Relaxed structures: Im-3m Na(100) on Pm-3m NdCd(100)

4 cells of Na(100) on 5 of NdCd(100), with [010] along [012]; the film is strained by +2.2% and +2.2% in the plane and −2.2% along its normal. The learned potential PET-MAD placed the film on the substrate, for up to three pairs of terminations. DFT then relaxed up to 6 Å on each side of the interface, with the rest of the substrate held and the rest of the film rigid, and the same atoms of each slab alone.

The interface (Cd20Na24Nd20), relaxed in r2SCAN+rVV10:
64
Lattice="3.8227 7.6454 0 -7.6454 3.8227 0 0 0 40.32" pbc="T T F"
Nd -3.824 3.816 7.391
Nd -0.001 3.816 7.391
Nd -3.824 7.638 7.391
Nd -0.001 7.638 7.391
Nd -3.824 11.461 7.391
Cd -1.911 1.907 9.228
Cd -5.733 5.729 9.228
Cd -1.911 5.729 9.228
Cd 1.912 5.729 9.228
Cd -1.911 9.552 9.228
Nd -0.001 0 11.311
Nd -3.824 3.823 11.311
Nd -0.001 3.823 11.311
Nd -3.824 7.646 11.311
Nd -0.001 7.646 11.311
Cd -1.911 1.911 13.316
Cd -5.734 5.734 13.316
Cd -1.911 5.734 13.316
Cd 1.911 5.734 13.316
Cd -1.911 9.557 13.316
Nd 0 0 15.227
Nd -3.823 3.823 15.227
Nd 0 3.823 15.227
Nd -3.823 7.645 15.227
Nd 0 7.645 15.227
Cd -1.898 1.869 17.101
Cd -5.777 5.72 17.1
Cd -1.913 5.735 17.068
Cd 1.953 5.746 17.098
Cd -1.925 9.597 17.099
Nd -0.041 3.8 18.958
Nd -3.846 3.865 18.961
Nd 0.02 7.603 18.959
Nd -3.783 7.665 18.964
Nd -3.823 11.46 19.188
Cd -1.904 5.736 20.847
Cd -2.115 1.899 20.909
Cd 1.91 5.522 20.928
Cd -5.751 5.938 20.919
Cd -1.7 9.561 20.926
Na -0.371 3.638 22.686
Na -3.989 4.177 22.673
Na 0.18 7.3 22.691
Na -3.476 7.809 22.678
Na -3.821 11.462 23.054
Na 1.878 3.965 24.894
Na -0.102 9.572 24.918
Na -1.94 5.769 25.152
Na -5.054 4.8 26.743
Na -0.953 2.695 26.753
Na 1.102 6.804 26.823
Na -2.975 8.847 26.815
Na -0.054 0.057 29.113
Na -3.877 1.968 29.113
Na 1.857 3.88 29.113
Na -1.966 5.791 29.113
Na -1.022 2.909 31.147
Na -4.845 4.821 31.147
Na 0.889 6.732 31.147
Na -2.933 8.643 31.147
Na -0.066 0.046 33.19
Na -3.889 1.958 33.19
Na 1.845 3.869 33.19
Na -1.977 5.78 33.19

The strained slab of Im-3m Na(100) alone (Na24), relaxed in r2SCAN+rVV10:
24
Lattice="3.8227 7.6454 0 -7.6454 3.8227 0 0 0 24" pbc="T T F"
Na -1.018 2.925 6.611
Na -4.842 4.836 6.615
Na 0.897 6.742 6.611
Na -2.93 8.654 6.613
Na -0.066 0.056 8.714
Na -3.887 1.962 8.71
Na 1.846 3.877 8.718
Na -1.974 5.789 8.715
Na -1.023 2.921 10.849
Na -4.841 4.83 10.846
Na 0.891 6.744 10.85
Na -2.931 8.657 10.847
Na -0.064 0.054 13.024
Na -3.886 1.965 13.024
Na 1.848 3.877 13.024
Na -1.975 5.788 13.024
Na -1.031 2.906 15.058
Na -4.854 4.817 15.058
Na 0.88 6.729 15.058
Na -2.943 8.64 15.058
Na -0.075 0.043 17.1
Na -3.898 1.954 17.1
Na 1.836 3.866 17.1
Na -1.987 5.777 17.1

The interface (Cd20Na24Nd20), relaxed in r2SCAN+rVV10:
64
Lattice="3.8227 7.6454 0 -7.6454 3.8227 0 0 0 40.32" pbc="T T F"
Cd -1.906 1.904 6.877
Cd -5.729 5.727 6.877
Cd -1.906 5.727 6.877
Cd 1.917 5.727 6.877
Cd -1.906 9.55 6.877
Nd -3.82 3.816 8.787
Nd 0.003 3.816 8.787
Nd -3.82 7.639 8.787
Nd 0.003 7.639 8.787
Nd -3.82 11.461 8.787
Cd -1.905 1.912 10.814
Cd -5.728 5.735 10.814
Cd -1.905 5.735 10.814
Cd 1.918 5.735 10.814
Cd -1.905 9.557 10.814
Nd 0 0 12.839
Nd -3.823 3.823 12.839
Nd 0 3.823 12.839
Nd -3.823 7.645 12.839
Nd 0 7.645 12.839
Cd -1.911 1.911 14.751
Cd -5.734 5.734 14.751
Cd -1.911 5.734 14.751
Cd 1.911 5.734 14.751
Cd -1.911 9.557 14.751
Nd -3.823 3.831 16.629
Nd 0.003 3.823 16.597
Nd -3.822 7.636 16.632
Nd 0.007 7.645 16.634
Nd 3.81 7.647 16.631
Cd -1.901 1.952 18.54
Cd -5.77 5.74 18.545
Cd -1.88 5.718 18.538
Cd 1.906 5.696 18.544
Cd -1.914 9.567 18.52
Nd -3.772 7.611 20.35
Nd 0.033 7.691 20.339
Nd -0.005 3.822 20.356
Nd -3.867 3.858 20.36
Nd 3.785 7.602 20.362
Na -2.138 2.227 23.134
Na 2.102 5.395 23.106
Na -6.046 5.542 23.116
Na -1.555 5.966 23.131
Na -1.925 9.564 23.82
Na -3.767 5.516 25.477
Na 2.066 7.611 25.487
Na 0.03 3.758 25.62
Na -0.933 6.814 27.291
Na -4.512 8.533 27.288
Na -2.971 2.7 27.395
Na -6.56 4.528 27.39
Na 0.073 3.725 29.609
Na -3.75 5.636 29.609
Na 1.984 7.548 29.609
Na -1.838 9.459 29.609
Na -2.806 2.754 31.643
Na -6.629 4.666 31.643
Na -0.895 6.577 31.643
Na -4.717 8.489 31.643
Na 0.061 3.714 33.685
Na -3.762 5.625 33.685
Na 1.972 7.537 33.685
Na -1.85 9.448 33.685
